Relaxed point defects in Ba3B2N4 (P212121)

Each is one defect in a periodic cell, named by the atoms that it adds and removes. Nearby atoms may have rearranged, and its site needn't be the most stable one. Unless it was free, the lattice is the bulk crystal's, which may come from another functional.

One interstitial N atom (B24Ba36N49, charge +3), loosely relaxed in r2SCAN:
109
Lattice="0 -11.0633 0 -12.7815 0 0 0 0 -14.7948" pbc="T T T"
N -6.826 -4.37 -14.766
N -8.776 -0.991 -14.753
N -0.278 -1.212 -14.744
N -4.547 -1.088 -14.702
B -8.059 -10.961 -14.477
B -3.848 -11.029 -14.51
B -12.365 -0.1 -14.501
N -11.845 -9.936 -14.288
N -3.333 -9.796 -14.302
N -7.572 -9.734 -14.226
N -10.715 -4.789 -13.969
Ba -12.196 -7.448 -13.549
Ba -7.387 -7.266 -13.365
Ba -3.322 -7.201 -13.449
Ba -4.609 -3.439 -13.115
Ba -8.639 -3.019 -13.075
Ba -0.473 -3.419 -12.963
N -10.684 -5.139 -12.695
N -9.734 -6.038 -12.391
Ba -1.528 -10.71 -12.295
Ba -5.695 -10.615 -12.253
Ba -9.991 -10.544 -12.251
N -0.69 -5.954 -11.595
N -4.905 -5.889 -11.615
B -9.949 -7.045 -11.439
B -1.19 -7.152 -11.254
B -5.401 -7.077 -11.242
N -2.487 -2.731 -11.203
N -10.923 -2.588 -11.164
N -6.726 -2.711 -11.124
N -1.774 -8.328 -11.028
N -6.066 -8.201 -10.955
B -3.118 -1.587 -10.906
B -11.601 -1.458 -10.924
B -7.318 -1.533 -10.876
N -10.176 -8.111 -10.764
N -7.873 -0.34 -10.654
N -3.624 -0.394 -10.577
N -12.157 -0.273 -10.635
Ba -2.795 -5.129 -9.888
Ba -11.445 -4.978 -9.878
Ba -6.938 -5.108 -9.812
Ba -3.861 -9.006 -9.074
Ba -12.455 -8.996 -9.002
Ba -8.079 -9.019 -8.996
Ba -9.443 -1.707 -8.776
Ba -0.948 -1.669 -8.774
Ba -5.166 -1.721 -8.711
N -9.439 -4.352 -8.056
N -5.186 -4.353 -7.958
N -0.873 -4.302 -7.996
B -8.928 -5.567 -7.769
B -4.659 -5.568 -7.693
B -0.418 -5.537 -7.689
N -3.942 -6.664 -7.454
N -8.193 -6.644 -7.483
N -1.838 -9.972 -7.357
N -12.509 -6.646 -7.426
N -10.343 -9.966 -7.346
N -6.061 -9.994 -7.323
B -11.049 -0.013 -7.112
B -6.772 -0.036 -7.084
B -2.541 -0.014 -7.096
N -7.291 -1.258 -6.858
N -11.562 -1.238 -6.886
N -3.024 -1.245 -6.837
Ba -7.389 -3.858 -6.031
Ba -11.606 -3.815 -6.024
Ba -3.091 -3.847 -6.017
Ba -10.23 -7.625 -5.77
Ba -5.958 -7.647 -5.711
Ba -1.759 -7.644 -5.723
Ba -9.14 -0.412 -4.934
Ba -4.899 -0.446 -4.864
Ba -0.671 -0.426 -4.924
N -9.99 -5.166 -4.224
N -5.751 -5.178 -4.244
N -1.467 -5.167 -4.204
N -12.403 -8.429 -3.876
B -9.515 -3.968 -3.853
B -5.25 -3.987 -3.881
B -0.965 -3.973 -3.855
N -8.161 -8.366 -3.847
N -3.872 -8.338 -3.786
B -11.787 -9.568 -3.555
N -4.624 -2.852 -3.555
N -0.356 -2.817 -3.567
B -7.533 -9.506 -3.542
B -3.274 -9.507 -3.538
N -8.924 -2.809 -3.542
N -11.297 -10.76 -3.185
N -7.037 -10.695 -3.171
N -2.775 -10.71 -3.216
Ba -12.112 -6.085 -2.692
Ba -7.81 -5.979 -2.62
Ba -3.603 -5.934 -2.535
Ba -11.127 -1.996 -1.843
Ba -6.789 -2.056 -1.748
Ba -2.555 -2.098 -1.687
Ba -9.646 -9.433 -1.44
Ba -1.203 -9.436 -1.437
Ba -5.414 -9.31 -1.408
N -9.858 -6.728 -0.793
N -1.169 -6.716 -0.625
N -5.539 -6.648 -0.54
B -1.684 -5.5 -0.324
B -6.086 -5.441 -0.284
B -10.049 -5.71 -0.037
N -2.399 -4.423 0.001

One interstitial B atom (B25Ba36N48, charge +3), loosely relaxed in r2SCAN:
109
Lattice="0 -11.0633 0 -12.7815 0 0 0 0 -14.7948" pbc="T T T"
N -0.327 -1.178 -14.775
B -10.174 -5.577 -14.678
N -4.611 -1.086 -14.733
B -8.102 -10.875 -14.561
B -12.419 -0.071 -14.495
B -3.876 -0.005 -14.46
N -11.929 -9.907 -14.222
N -3.324 -9.863 -14.192
N -7.617 -9.676 -14.202
N -10.609 -4.582 -13.845
Ba -12.07 -7.361 -13.423
Ba -7.534 -7.172 -13.372
Ba -3.318 -7.241 -13.395
Ba -8.312 -2.955 -13.446
Ba -4.554 -3.437 -13.141
Ba -0.568 -3.437 -13.054
B -10.345 -4.674 -12.409
Ba -1.501 -10.708 -12.293
Ba -10.042 -10.582 -12.272
Ba -5.74 -10.574 -12.241
N -9.678 -5.849 -11.841
N -4.93 -5.874 -11.597
N -10.593 -3.534 -11.566
N -0.698 -5.899 -11.516
B -9.939 -7.077 -11.349
B -11.185 -2.356 -11.28
B -5.462 -7.052 -11.244
B -1.159 -7.121 -11.201
N -6.67 -2.683 -11.218
N -2.52 -2.688 -11.205
N -1.672 -8.338 -10.989
N -6.146 -8.168 -10.962
N -10.322 -8.229 -10.851
B -7.35 -1.564 -10.935
B -3.142 -1.537 -10.918
N -11.76 -1.236 -10.9
N -7.958 -0.4 -10.681
N -3.629 -0.333 -10.596
Ba -7.067 -5.062 -9.899
Ba -2.849 -5.085 -9.878
Ba -11.421 -5.34 -9.603
Ba -3.907 -8.958 -9.054
Ba -8.157 -8.99 -9.029
Ba -0.886 -1.735 -8.852
Ba -12.542 -8.895 -8.847
Ba -5.189 -1.724 -8.754
Ba -9.458 -1.743 -8.744
N -5.255 -4.334 -7.982
N -9.469 -4.312 -7.92
N -0.94 -4.271 -7.909
B -8.946 -5.535 -7.689
B -4.721 -5.542 -7.699
B -0.527 -5.508 -7.581
N -8.265 -6.661 -7.484
N -1.842 -9.941 -7.364
N -12.624 -6.635 -7.354
N -3.986 -6.622 -7.424
N -6.08 -9.95 -7.347
N -10.403 -9.913 -7.34
B -2.516 -0.016 -7.161
B -6.804 -11.052 -7.13
B -11.077 -11.048 -7.135
N -11.585 -1.217 -6.94
N -7.35 -1.202 -6.921
N -3.004 -1.247 -6.93
Ba -11.632 -3.77 -5.968
Ba -7.372 -3.79 -6.017
Ba -3.113 -3.825 -6.018
Ba -10.243 -7.58 -5.666
Ba -6.006 -7.597 -5.688
Ba -1.82 -7.621 -5.61
Ba -4.861 -0.36 -4.957
Ba -0.677 -0.412 -4.928
Ba -9.153 -0.337 -4.928
N -10.015 -5.127 -4.153
N -5.789 -5.145 -4.183
N -1.511 -5.145 -4.159
B -5.265 -3.946 -3.899
N -12.417 -8.346 -3.792
N -8.215 -8.319 -3.789
B -9.519 -3.918 -3.846
B -1 -3.948 -3.839
N -3.923 -8.319 -3.746
N -4.649 -2.78 -3.671
N -0.378 -2.791 -3.576
N -8.933 -2.742 -3.599
B -11.822 -9.511 -3.532
B -3.303 -9.479 -3.505
B -7.54 -9.447 -3.539
N -6.98 -10.631 -3.263
N -11.318 -10.71 -3.205
N -2.776 -10.678 -3.22
Ba -12.141 -6 -2.567
Ba -7.874 -5.927 -2.528
Ba -3.641 -5.906 -2.503
Ba -6.742 -1.98 -1.906
Ba -11.11 -1.945 -1.818
Ba -2.567 -2.068 -1.733
Ba -1.212 -9.375 -1.384
Ba -9.738 -9.295 -1.418
Ba -5.43 -9.337 -1.366
N -9.9 -6.633 -0.601
N -5.487 -6.745 -0.467
N -1.18 -6.731 -0.522
B -5.965 -5.499 -0.315
B -1.717 -5.516 -0.293
N -6.629 -4.35 -0.161
N -8.811 -0.875 -0.156
N -2.425 -4.412 -0.041

One interstitial B atom (B25Ba36N48, charge +2, atomic moments summing to 0.4 μB), loosely relaxed in r2SCAN:
109
Lattice="0 -11.0633 0 -12.7815 0 0 0 0 -14.7948" pbc="T T T"
N -0.326 -1.184 -14.789
N -4.595 -1.098 -14.747
B -8.088 -10.893 -14.595
B -10.205 -5.558 -14.636
B -12.423 -0.072 -14.514
B -3.856 -0.019 -14.468
N -7.584 -9.696 -14.261
N -11.93 -9.907 -14.25
N -3.308 -9.878 -14.197
N -10.669 -4.583 -13.804
Ba -12.044 -7.371 -13.379
Ba -3.317 -7.266 -13.391
Ba -8.314 -2.987 -13.443
Ba -7.575 -7.217 -13.348
Ba -4.559 -3.45 -13.152
Ba -0.558 -3.453 -13.045
B -10.376 -4.557 -12.351
Ba -10.024 -10.657 -12.32
Ba -1.45 -10.735 -12.267
Ba -5.73 -10.588 -12.262
N -9.646 -5.683 -11.726
N -4.921 -5.865 -11.586
N -10.63 -3.353 -11.602
N -0.752 -5.911 -11.529
B -9.879 -6.964 -11.353
B -1.185 -7.135 -11.195
B -5.444 -7.05 -11.246
N -6.664 -2.692 -11.22
N -2.557 -2.692 -11.212
B -11.331 -2.258 -11.196
N -10.113 -8.231 -11.087
N -1.668 -8.363 -10.972
N -6.106 -8.182 -10.977
B -7.333 -1.567 -10.931
B -3.162 -1.533 -10.92
N -11.846 -1.06 -10.905
N -7.922 -0.398 -10.663
N -3.637 -0.327 -10.594
Ba -7.086 -5.062 -9.908
Ba -2.851 -5.066 -9.864
Ba -11.509 -5.151 -9.633
Ba -8.151 -8.999 -9.076
Ba -3.891 -8.97 -9.059
Ba -12.49 -8.879 -8.896
Ba -0.859 -1.76 -8.875
Ba -9.483 -1.758 -8.786
Ba -5.193 -1.719 -8.749
N -5.253 -4.33 -7.968
N -9.444 -4.333 -7.919
N -0.988 -4.324 -7.836
B -8.934 -5.561 -7.691
B -4.73 -5.543 -7.689
N -8.242 -6.678 -7.463
B -0.528 -5.552 -7.547
N -6.084 -9.962 -7.35
N -10.391 -9.914 -7.368
N -1.819 -9.934 -7.366
N -4.006 -6.632 -7.42
N -12.594 -6.666 -7.336
B -2.493 -0.012 -7.169
B -6.812 -11.062 -7.133
B -11.062 -11.046 -7.135
N -11.557 -1.213 -6.903
N -7.355 -1.214 -6.921
N -2.999 -1.234 -6.923
Ba -11.63 -3.776 -5.981
Ba -7.375 -3.799 -6.025
Ba -3.111 -3.82 -6.023
Ba -10.258 -7.585 -5.69
Ba -6.029 -7.612 -5.696
Ba -1.817 -7.626 -5.625
Ba -4.865 -0.367 -4.972
Ba -0.667 -0.411 -4.937
Ba -9.151 -0.35 -4.935
N -5.798 -5.156 -4.174
N -10.029 -5.134 -4.151
N -1.526 -5.153 -4.131
B -5.271 -3.956 -3.898
N -12.417 -8.35 -3.788
N -8.22 -8.329 -3.779
N -3.915 -8.332 -3.753
B -0.998 -3.958 -3.835
B -9.527 -3.928 -3.849
N -4.655 -2.79 -3.67
N -8.934 -2.754 -3.599
N -0.37 -2.8 -3.588
B -11.82 -9.515 -3.529
B -7.545 -9.46 -3.536
B -3.297 -9.492 -3.511
N -6.978 -10.644 -3.273
N -11.311 -10.712 -3.205
N -2.774 -10.692 -3.224
Ba -12.143 -6.005 -2.546
Ba -7.885 -5.933 -2.507
Ba -3.662 -5.924 -2.486
Ba -6.744 -1.995 -1.892
Ba -11.099 -1.95 -1.806
Ba -2.561 -2.078 -1.728
Ba -1.216 -9.377 -1.37
Ba -9.743 -9.286 -1.399
Ba -5.424 -9.346 -1.357
N -9.911 -6.615 -0.564
N -1.181 -6.746 -0.514
N -5.492 -6.784 -0.446
B -5.971 -5.537 -0.302
B -1.723 -5.532 -0.294
N -6.623 -4.378 -0.17
N -8.814 -0.893 -0.163
N -2.435 -4.428 -0.054

N in place of one Ba atom (B24Ba35N49, charge -2, atomic moments summing to 0.6 μB), relaxed in r2SCAN:
108
Lattice="0 -11.0633 0 -12.7815 0 0 0 0 -14.7948" pbc="T T T"
N -2.579 -4.279 -14.775
N -0.46 -1.338 -14.732
N -8.701 -1.086 -14.725
N -4.574 -0.991 -14.746
B -8.077 -11 -14.466
B -3.838 -10.976 -14.462
B -12.467 -0.268 -14.539
N -11.784 -10.188 -14.434
N -7.611 -9.751 -14.235
N -3.327 -9.755 -14.201
Ba -3.308 -7.104 -13.577
Ba -7.581 -7.126 -13.482
Ba -0.329 -3.609 -13.241
Ba -8.942 -3.376 -13.094
Ba -4.649 -3.37 -13.075
N -0.564 -7.452 -12.703
Ba -5.745 -10.58 -12.264
Ba -10.097 -10.272 -12.301
Ba -1.401 -10.359 -12.229
N -0.804 -6.202 -11.993
N -4.94 -5.934 -11.698
N -9.065 -5.895 -11.586
B -1.149 -7.485 -11.364
B -5.381 -7.13 -11.271
B -9.581 -7.062 -11.162
N -11.137 -2.799 -11.199
N -2.549 -2.877 -11.085
N -6.797 -2.675 -11.142
B -11.624 -1.566 -11.009
B -3.036 -1.635 -10.972
B -7.418 -1.504 -10.943
N -5.956 -8.26 -10.845
N -3.519 -0.406 -10.715
N -12.064 -0.344 -10.663
N -7.97 -0.311 -10.685
N -10.199 -8.116 -10.618
N -1.781 -8.178 -10.373
Ba -11.344 -5.265 -10.031
Ba -2.735 -5.423 -9.938
Ba -7.018 -5.146 -9.937
Ba -3.828 -9.09 -8.958
Ba -8.09 -9.013 -9.015
Ba -12.342 -9.031 -8.918
Ba -9.512 -1.775 -8.865
Ba -5.141 -1.81 -8.858
Ba -0.915 -1.828 -8.878
N -9.512 -4.408 -8.073
N -0.88 -4.435 -8.07
N -5.16 -4.372 -7.979
B -8.962 -5.599 -7.76
B -4.651 -5.589 -7.706
B -0.351 -5.626 -7.725
N -12.407 -6.683 -7.359
N -3.948 -6.684 -7.411
N -8.2 -6.641 -7.411
N -10.298 -10.022 -7.202
N -6.07 -10.019 -7.212
N -1.761 -9.999 -7.157
B -11.006 -0.08 -7.051
B -6.755 -0.098 -7.106
B -2.436 -0.079 -7.063
N -7.292 -1.325 -6.984
N -11.552 -1.302 -6.901
N -2.992 -1.3 -6.947
Ba -11.639 -3.887 -6.067
Ba -7.406 -3.865 -6.101
Ba -3.096 -3.841 -6.092
Ba -5.991 -7.612 -5.691
Ba -1.656 -7.624 -5.65
Ba -10.206 -7.611 -5.63
Ba -9.053 -0.415 -4.895
Ba -4.783 -0.334 -4.902
Ba -0.554 -0.425 -4.826
N -9.979 -5.117 -4.279
N -5.802 -5.087 -4.304
N -1.431 -5.108 -4.343
B -5.278 -3.898 -3.965
N -3.901 -8.377 -3.878
B -9.497 -3.923 -3.901
B -0.951 -3.935 -3.907
N -8.098 -8.307 -3.759
N -12.331 -8.273 -3.697
N -4.623 -2.771 -3.669
N -8.872 -2.793 -3.56
B -11.726 -9.452 -3.518
B -7.488 -9.469 -3.505
B -3.193 -9.446 -3.488
N -0.329 -2.817 -3.518
N -11.178 -10.654 -3.294
N -6.941 -10.665 -3.235
N -2.62 -10.596 -3.112
Ba -3.658 -5.938 -2.704
Ba -7.892 -5.857 -2.495
Ba -12.118 -5.83 -2.413
Ba -6.738 -2.036 -1.679
Ba -10.972 -1.984 -1.643
Ba -2.51 -2.022 -1.647
Ba -5.409 -9.3 -1.369
Ba -9.746 -9.256 -1.287
Ba -1.047 -9.155 -1.208
N -1.564 -6.515 -0.997
N -5.465 -6.682 -0.658
N -9.664 -6.687 -0.554
B -1.952 -5.337 -0.5
B -5.942 -5.457 -0.358
B -10.245 -5.515 -0.239
N -6.642 -4.36 -0.06
N -10.864 -4.328 -0.121
